Relaxed point defects in ZrInNiLi (F-43m)

Each is one defect in a periodic cell, named by the atoms that it adds and removes. Nearby atoms may have rearranged, and its site needn't be the most stable one. Unless it was free, the lattice is the bulk crystal's, which may come from another functional.

Ni in place of one In atom (In12Li13Ni14Zr13, charge -1, atomic moments summing to 1.8 μB), relaxed in r2SCAN:
52
Lattice="9.4712 -3.1571 0 0 -9.4712 -3.1571 -3.1571 0 -9.4712" pbc="T T T"
Ni 4.741 -7.892 -11.056
Li 4.752 -11.039 -11.04
Li 1.554 -7.875 -11.027
Ni -1.53 -7.849 -11.007
In 3.175 -9.48 -9.477
Zr 6.391 -9.457 -9.462
Zr 0.018 -9.402 -9.463
Ni -0.052 -6.372 -9.539
Zr 3.078 -6.312 -9.476
In 6.306 -6.313 -9.474
Zr 0.002 -3.24 -9.474
In 3.158 -3.158 -9.474
Li 1.508 -4.818 -7.963
Ni 4.74 -11.056 -7.899
Li -1.537 -7.862 -7.928
Ni 1.566 -7.87 -7.917
Li 4.728 -7.89 -7.936
Ni -1.555 -4.752 -7.911
Ni 4.736 -4.734 -7.897
Li -1.545 -1.585 -7.898
Ni 1.579 -1.577 -7.9
Zr 0.006 -6.315 -6.387
In 0.005 -9.476 -6.312
Zr 3.162 -9.47 -6.319
In 6.311 -9.477 -6.315
In 3.161 -6.317 -6.308
Zr 6.319 -6.318 -6.32
In 0.007 -3.151 -6.317
Zr 3.144 -3.176 -6.341
In 6.315 -3.168 -6.313
Li 7.907 -7.911 -4.762
Li 1.576 -1.578 -4.76
Li 4.727 -11.077 -4.729
Ni 7.899 -11.046 -4.741
Li 1.588 -7.872 -4.734
Ni 4.743 -7.888 -4.731
Li 4.716 -4.759 -4.729
Ni 1.581 -4.735 -4.739
Ni 7.897 -4.732 -4.734
In 3.164 -9.486 -3.164
Zr 6.308 -9.463 -3.152
In 0.001 -6.312 -3.172
In 6.325 -6.32 -3.163
Zr 0.012 -3.167 -3.154
In 3.157 -3.155 -3.168
Zr 6.329 -3.148 -3.17
Zr 3.169 -6.306 -3.086
Li 1.605 -4.761 -1.561
Ni 4.717 -4.752 -1.568
Li 7.878 -4.756 -1.577
Ni 1.585 -1.578 -1.58
Zr 0.005 -0.002 -0.005

Ni in place of one In atom (In12Li13Ni14Zr13, charge -2, atomic moments summing to 1 μB), loosely relaxed in r2SCAN:
52
Lattice="9.4712 -3.1571 0 0 -9.4712 -3.1571 -3.1571 0 -9.4712" pbc="T T T"
Ni -1.564 -7.89 -11.053
Ni 4.744 -7.895 -11.058
Li 4.756 -11.036 -11.038
Li 1.549 -7.875 -11.025
In 3.178 -9.478 -9.478
Zr 6.422 -9.467 -9.469
Zr 0.002 -9.374 -9.463
Ni -0.007 -6.331 -9.527
Zr 3.058 -6.31 -9.47
In 6.3 -6.317 -9.469
Zr 0 -3.267 -9.477
In 3.16 -3.154 -9.473
Ni 4.744 -11.052 -7.903
Ni 1.583 -7.889 -7.901
Li 4.727 -7.89 -7.947
Li -1.522 -7.841 -7.949
Li 1.516 -4.808 -7.948
Ni -1.575 -4.726 -7.885
Ni 4.726 -4.735 -7.895
Li -1.537 -1.594 -7.901
Ni 1.585 -1.578 -7.897
Zr 0.004 -6.316 -6.405
In 0.007 -9.476 -6.311
Zr 3.164 -9.475 -6.315
In 6.31 -9.47 -6.318
In 3.159 -6.322 -6.3
Zr 6.315 -6.316 -6.313
Zr 3.147 -3.173 -6.335
In 6.316 -3.17 -6.318
In 0.005 -3.143 -6.315
Li 7.911 -7.916 -4.766
Li 1.568 -1.567 -4.765
Li 4.725 -11.087 -4.726
Ni 7.896 -11.045 -4.747
Li 1.591 -7.871 -4.732
Ni 4.741 -7.892 -4.724
Li 4.714 -4.763 -4.719
Ni 1.578 -4.731 -4.741
Ni 7.898 -4.727 -4.731
In 3.161 -9.497 -3.163
Zr 6.307 -9.462 -3.152
In 0 -6.317 -3.178
In 6.326 -6.323 -3.161
Zr 0.013 -3.168 -3.153
In 3.156 -3.157 -3.17
Zr 6.333 -3.142 -3.181
Zr 3.153 -6.306 -3.061
Li 1.602 -4.775 -1.555
Li 7.869 -4.76 -1.571
Ni 4.742 -4.734 -1.589
Ni 1.58 -1.588 -1.582
Zr 0.003 -0.005 -0.006

In in place of one Ni atom (In28Li27Ni26Zr27, charge +3), relaxed in r2SCAN:
108
Lattice="-9.4712 0 9.4712 0 9.4712 9.4712 -9.4712 9.4712 0" pbc="T T T"
Li -1.583 1.582 1.578
Li -4.737 4.736 1.58
Li -7.892 7.888 1.577
In -3.18 3.16 3.161
In -6.308 6.287 3.161
In -9.546 9.389 3.236
Zr -0.112 3.277 3.269
Zr -6.2 9.366 3.269
Li -4.735 1.582 4.733
Li -7.889 4.736 4.731
Ni -4.729 4.736 4.74
Ni -7.872 7.891 4.734
Ni -11.045 11.061 4.735
Li -7.894 11.054 4.743
Li -1.639 4.799 4.795
Li -4.673 7.833 4.795
Li -11.081 7.863 4.766
In -6.307 3.16 6.287
Zr -12.627 6.319 6.313
In -9.465 6.312 6.312
Zr -6.319 6.318 6.313
In -3.155 6.312 6.314
In -12.626 9.471 6.314
Zr -9.468 9.478 6.333
In -6.308 9.465 6.341
Zr -12.627 12.627 6.313
In -9.474 12.631 6.34
Zr -6.314 12.633 6.334
Li -4.674 4.798 7.83
Li -1.638 7.833 7.83
Li -7.89 1.583 7.885
Ni -7.874 4.731 7.894
Li -11.082 4.771 7.857
Li -14.174 7.863 7.859
Ni -11.043 7.893 7.898
Li -7.89 7.896 7.892
Ni -4.729 7.885 7.89
Ni -7.89 11.047 7.891
Li -4.737 11.05 7.893
Ni -14.206 11.061 7.896
Li -11.048 11.053 7.892
Ni -11.051 14.208 7.889
Li -7.894 14.208 7.893
In -9.551 3.234 9.389
Zr -6.202 3.274 9.36
In -15.705 9.39 9.395
Zr -0.112 9.365 9.356
In -12.628 6.313 9.474
Zr -9.469 6.337 9.471
In -6.308 6.34 9.468
Zr -12.608 9.478 9.472
In -9.463 9.476 9.477
Zr -6.317 9.48 9.474
In -3.181 9.465 9.467
In -12.599 12.631 9.466
Zr -9.466 12.628 9.474
In -6.319 12.621 9.478
Zr -3.176 12.633 9.471
Zr -12.627 15.789 9.476
In -9.474 15.758 9.467
Zr -6.315 15.77 9.471
Li -7.893 4.746 11.047
Li -11.048 7.896 11.049
Li -4.735 7.896 11.047
In -17.361 11.058 11.047
Li -14.197 11.053 11.047
Li -7.891 11.05 11.048
Ni -14.205 14.202 11.035
Li -11.046 14.208 11.045
Ni -11.044 17.363 11.033
Ni -11.047 4.732 11.066
Ni -14.207 7.892 11.069
Ni -7.89 7.887 11.05
Ni -11.05 11.047 11.05
Ni -4.731 11.047 11.05
Ni -7.89 14.205 11.05
Zr -12.627 6.318 12.621
In -9.473 6.339 12.632
Zr -6.315 6.337 12.625
In -12.599 9.465 12.633
Zr -9.466 9.48 12.623
In -6.318 9.475 12.622
Zr -3.175 9.479 12.624
Zr -12.607 12.632 12.627
In -9.462 12.621 12.62
Zr -6.316 12.628 12.624
In -12.625 15.784 12.625
Zr -9.468 15.769 12.625
In -15.702 12.704 12.71
Ni -11.051 7.885 14.211
Li -7.892 7.895 14.205
Ni -14.205 11.028 14.207
Li -11.046 11.05 14.202
Ni -7.89 11.046 14.21
Ni -17.376 14.202 14.208
Li -14.172 14.243 14.238
Ni -11.043 14.199 14.203
Ni -14.208 17.365 14.203
Zr -12.627 9.482 15.785
In -9.474 9.465 15.758
Zr -6.315 9.478 15.766
In -12.626 12.621 15.785
Zr -9.47 12.633 15.764
Zr -18.935 15.789 15.785
In -15.786 15.784 15.787
Ni -11.047 11.028 17.364
Ni -14.208 14.199 17.369
Ni -17.379 17.362 17.367

Ni in place of one Li atom (In27Li26Ni28Zr27, charge +3), relaxed in r2SCAN:
108
Lattice="-9.4712 0 9.4712 0 9.4712 9.4712 -9.4712 9.4712 0" pbc="T T T"
Zr -3.153 3.153 0.008
Zr -6.325 6.324 0.006
Li -1.578 1.577 1.572
Li -4.737 4.737 1.583
Li -7.899 7.894 1.571
Zr -3.151 0.014 3.147
Zr -0.014 3.152 3.147
Zr -9.464 6.326 3.147
Zr -6.327 9.462 3.146
Zr -6.317 3.161 3.155
In -3.161 3.158 3.158
In -6.313 6.31 3.157
Zr -3.159 6.315 3.155
In -9.472 9.469 3.158
Li -4.739 1.592 4.733
Li -7.885 4.737 4.735
Ni -4.737 4.734 4.735
Li -1.591 4.737 4.731
Li -11.045 7.898 4.737
Ni -7.892 7.884 4.732
Li -4.738 7.884 4.733
Li -7.901 11.044 4.739
Ni -11.053 11.051 4.733
Zr -6.324 0.013 6.319
Zr -9.463 3.152 6.319
In -6.313 3.156 6.31
Zr -3.159 3.161 6.312
In -9.481 6.316 6.322
Zr -6.317 6.316 6.312
In -3.16 6.31 6.312
Zr -0.011 6.324 6.321
In -12.624 9.462 6.318
Zr -9.474 9.476 6.315
In -6.323 9.474 6.322
Zr -3.151 9.463 6.322
In -9.468 12.62 6.318
Li -7.897 1.577 7.893
Li -11.048 4.739 7.896
Ni -7.889 4.725 7.89
Li -4.74 4.738 7.878
Li -14.207 7.897 7.897
Ni -11.056 7.889 7.886
Li -7.896 7.892 7.891
Ni -4.733 7.883 7.892
Li -1.578 7.895 7.894
Li -11.052 11.049 7.889
Li -4.743 11.044 7.898
Ni -14.21 11.051 7.891
Ni -7.889 11.057 7.886
Ni -11.052 14.203 7.893
Li -7.901 14.199 7.897
In -9.473 3.157 9.469
Zr -6.324 3.153 9.46
In -12.621 6.317 9.461
Zr -9.474 6.32 9.469
In -6.323 6.316 9.48
Zr -3.152 6.324 9.462
In -15.784 9.468 9.47
Zr -12.627 9.476 9.469
In -9.473 9.468 9.469
Zr -6.32 9.475 9.47
In -3.16 9.469 9.47
In -12.625 12.62 9.475
Zr -9.474 12.628 9.469
In -6.323 12.618 9.467
In -9.473 15.78 9.47
Li -7.903 4.737 11.041
Li -11.05 7.892 11.045
Li -4.738 7.899 11.039
Ni -17.363 11.049 11.05
Li -14.204 11.041 11.042
Li -7.896 11.048 11.046
Li -11.045 14.2 11.041
Ni -7.894 14.204 11.05
Ni -11.053 4.725 11.053
Ni -14.211 7.885 11.051
Ni -7.891 7.89 11.053
Ni -4.733 11.05 11.052
Ni -11.056 11.056 11.054
Ni -14.209 14.205 11.084
Ni -11.057 17.353 11.056
In -9.464 6.316 12.62
In -12.621 9.472 12.62
Zr -9.473 9.475 12.623
In -6.32 9.462 12.622
In -15.805 12.602 12.609
Zr -12.647 12.643 12.646
In -9.475 12.62 12.621
Zr -15.773 15.774 12.641
In -12.611 15.795 12.611
Ni -11.052 7.884 14.211
Li -7.903 7.899 14.204
Li -11.045 11.043 14.199
Ni -14.209 11.061 14.207
Ni -7.891 11.05 14.209
Ni -17.338 14.205 14.205
Ni -14.212 14.208 14.19
Ni -11.073 14.202 14.209
Ni -14.21 17.333 14.207
In -9.472 9.468 15.782
Zr -15.767 12.646 15.766
In -12.611 12.603 15.802
In -15.802 15.795 15.799
Zr -12.649 15.769 15.766
Ni -14.206 14.202 17.347
Ni -11.051 11.046 17.363
Ni -17.359 17.353 17.358
Zr -9.473 9.473 18.94

One Li vacancy (In27Li26Ni27Zr27, charge -1), relaxed in r2SCAN:
107
Lattice="-9.4712 0 9.4712 0 9.4712 9.4712 -9.4712 9.4712 0" pbc="T T T"
Li -1.578 1.58 1.577
Li -4.736 4.738 1.572
Li -7.893 7.895 1.577
Zr -3.159 0.002 3.158
In -3.156 3.155 3.157
Zr -9.475 6.318 3.157
In -6.313 6.312 3.156
In -9.47 9.47 3.163
Li -4.736 1.576 4.734
Li -7.897 4.738 4.734
Ni -4.734 4.732 4.736
Li -1.574 4.738 4.734
Ni -7.89 7.887 4.739
Li -4.736 7.9 4.734
Ni -11.05 11.047 4.739
Li -11.063 7.882 4.752
Li -7.879 11.065 4.751
Zr -6.313 0.002 6.312
Zr -9.475 3.163 6.311
In -6.313 3.155 6.314
Zr -3.155 3.16 6.315
In -9.482 6.316 6.318
Zr -6.316 6.321 6.315
In -3.155 6.312 6.314
In -12.624 9.457 6.317
Zr -9.471 9.477 6.317
In -6.316 9.481 6.317
In -9.458 12.624 6.317
Li -7.893 1.58 7.891
Ni -7.89 4.732 7.892
Li -4.735 4.738 7.896
Li -11.064 4.755 7.878
Li -14.189 7.882 7.878
Ni -11.051 7.888 7.891
Li -7.893 7.894 7.891
Ni -4.736 7.887 7.892
Li -1.579 7.895 7.891
Ni -14.203 11.047 7.892
Ni -7.889 11.049 7.891
Li -11.051 11.053 7.891
Li -4.753 11.065 7.878
Ni -11.05 14.2 7.892
Li -7.88 14.192 7.879
Zr -9.472 0.005 9.47
Zr -12.63 3.164 9.467
In -9.47 3.161 9.471
Zr -6.313 3.163 9.473
Zr -15.785 6.318 9.467
In -12.623 6.316 9.459
Zr -9.472 6.322 9.47
In -6.317 6.316 9.483
Zr -3.159 6.318 9.474
In -15.778 9.47 9.471
Zr -12.625 9.477 9.47
In -9.47 9.469 9.471
Zr -6.318 9.477 9.47
In -3.162 9.47 9.471
In -12.624 12.623 9.483
Zr -9.472 12.629 9.47
In -6.316 12.624 9.459
In -9.47 15.777 9.471
Li -11.05 7.894 11.049
Li -7.892 11.053 11.049
Ni -14.205 14.203 11.032
Ni -11.05 4.733 11.052
Li -7.88 4.755 11.062
Ni -14.203 7.887 11.052
Ni -7.889 7.887 11.053
Li -4.753 7.882 11.061
Ni -17.361 11.047 11.052
Ni -11.051 11.049 11.053
Ni -4.736 11.047 11.052
Li -14.19 11.065 11.062
Li -11.063 14.192 11.061
Ni -7.89 14.2 11.052
Ni -11.05 17.359 11.052
Zr -9.469 3.163 12.629
Zr -12.627 6.321 12.625
In -9.458 6.316 12.625
Zr -15.784 9.48 12.629
In -12.624 9.481 12.625
Zr -9.472 9.477 12.624
In -6.317 9.457 12.625
In -15.777 12.635 12.635
In -9.482 12.623 12.625
Zr -6.317 12.631 12.626
In -12.634 15.776 12.635
Zr -12.708 12.712 12.706
Zr -15.705 15.71 12.708
Ni -11.05 7.887 14.206
Li -7.88 7.882 14.188
Ni -14.206 11.029 14.207
Ni -7.89 11.047 14.206
Li -11.064 11.065 14.188
Ni -17.38 14.203 14.208
Ni -11.031 14.203 14.207
Ni -14.206 17.377 14.208
Zr -15.707 12.712 15.706
Zr -12.709 15.711 15.704
Zr -9.468 6.318 15.783
Zr -12.631 9.48 15.783
In -9.47 9.47 15.779
In -12.635 12.636 15.778
In -15.778 15.777 15.779
Ni -11.05 11.047 17.363
Ni -14.207 14.204 17.382
Ni -17.361 17.359 17.363
